Relaxed point defects in Ca2SiO4 (Pnma)

Each is one defect in a periodic cell, named by the atoms that it adds and removes. Nearby atoms may have rearranged, and its site needn't be the most stable one. Unless it was free, the lattice is the bulk crystal's, which may come from another functional.

One interstitial Si atom (Ca32O64Si17), relaxed in r2SCAN with the lattice free:
113
Lattice="-0.0748 6.7462 -10.152 0.147 0.0726 20.3522 11.1638 13.5266 -10.0463" pbc="T T T"
Ca 7.946 15.282 -15.116
O 10.712 18.539 -13.607
Si 10.042 15.184 -12.267
O 9.286 16.5 -11.615
O 9.348 13.877 -11.541
O 6.631 11.925 -11.325
O 3.85 9.845 -11.045
Ca -0.042 6.783 -10.146
Ca 11.089 16.949 -10.113
Ca 7.998 15.219 -10.029
Si 6.632 11.89 -9.698
O 5.111 11.873 -9.036
O 7.345 13.201 -8.999
O 10.122 15.251 -8.769
O 10.692 18.612 -8.574
Ca 2.403 8.417 -7.654
Ca 5.622 10.137 -7.559
Ca 8.705 11.882 -7.473
Si 10.089 15.248 -7.137
O 9.325 13.939 -6.489
O 9.353 16.56 -6.47
O 1.011 4.998 -6.344
O 6.56 11.866 -6.25
O 3.776 7.095 -6.071
O 6.017 8.441 -6.05
O 3.746 9.694 -6.114
Si 4.5 8.409 -5.412
Ca 11.139 13.47 -5.005
Ca 8.004 15.244 -4.923
Ca 11.173 16.872 -4.896
Si 6.62 11.859 -4.622
O 7.369 10.553 -3.964
O 5.098 11.829 -3.978
O 7.356 13.172 -3.962
O 4.528 8.457 -3.784
O 10.133 15.195 -3.686
O 1.705 6.51 -3.569
O 1.912 3.924 -3.432
O 10.936 18.783 -3.444
Si 1.04 5.18 -2.866
Ca 5.62 6.796 -2.483
Ca 2.431 8.458 -2.524
Ca 5.573 10.159 -2.461
Ca 8.729 11.859 -2.428
Si 10.12 15.243 -2.06
O 0.404 1.713 -1.569
O 9.382 16.587 -1.457
O 9.396 13.931 -1.387
O 0.988 5.19 -1.238
O 6.596 11.852 -1.196
O 3.773 7.161 -0.974
O 6.026 8.473 -0.936
O 3.769 9.787 -0.945
Si 4.502 8.469 -0.288
Ca 3.153 5.113 0.013
Ca 8.064 15.259 0.131
Ca 11.192 17.002 0.102
Ca 11.202 13.615 0.164
Si 6.669 11.859 0.427
O 7.412 10.54 1.084
O 5.166 11.873 1.121
O 7.434 13.158 1.072
O 4.516 8.45 1.347
O 10.076 15.372 1.304
O 1.778 3.716 1.429
O 1.816 6.353 1.61
O 10.81 18.676 1.664
Si 1.04 4.998 2.15
Ca 2.372 8.508 2.549
Ca 5.628 6.802 2.632
Ca 5.601 10.177 2.603
Ca 8.731 11.839 2.616
Ca 5.688 13.564 2.636
Si 10.002 15.38 2.93
O 9.218 14.042 3.5
O 0.44 1.681 3.577
O 9.297 16.658 3.661
O 0.937 4.858 3.754
O 6.694 11.858 3.915
O 6.032 8.485 4.121
O 3.848 9.863 4.128
O 3.77 7.214 4.47
Si 4.587 8.631 4.916
Ca 10.925 13.424 4.89
Ca 3.187 4.842 5.016
Si 2.189 7.427 5.439
Si 6.778 11.904 5.542
O 7.561 10.615 6.202
O 5.273 11.905 6.232
O 7.528 13.226 6.181
O 4.835 8.662 6.511
O 10.168 15.209 6.46
O 1.881 3.766 6.618
O 2.354 6.334 6.884
Si 1.252 5.122 7.301
Ca 5.579 6.809 7.7
Ca 2.6 8.772 7.818
Ca 5.821 10.254 7.796
Ca 8.886 11.949 7.76
O 0.469 1.756 8.661
O 1.141 5.129 8.918
O 6.16 8.484 9.219
O 3.855 7.28 9.298
Si 4.673 8.549 9.928
Ca 3.229 5.145 10.18
O 7.525 10.639 11.274
O 4.736 8.533 11.55
O 1.881 3.793 11.687
O 1.91 6.424 11.735
Si 1.162 5.104 12.381
O 0.354 1.788 13.572
Ca 3.292 5.175 15.305
Ca 0.35 3.257 15.371
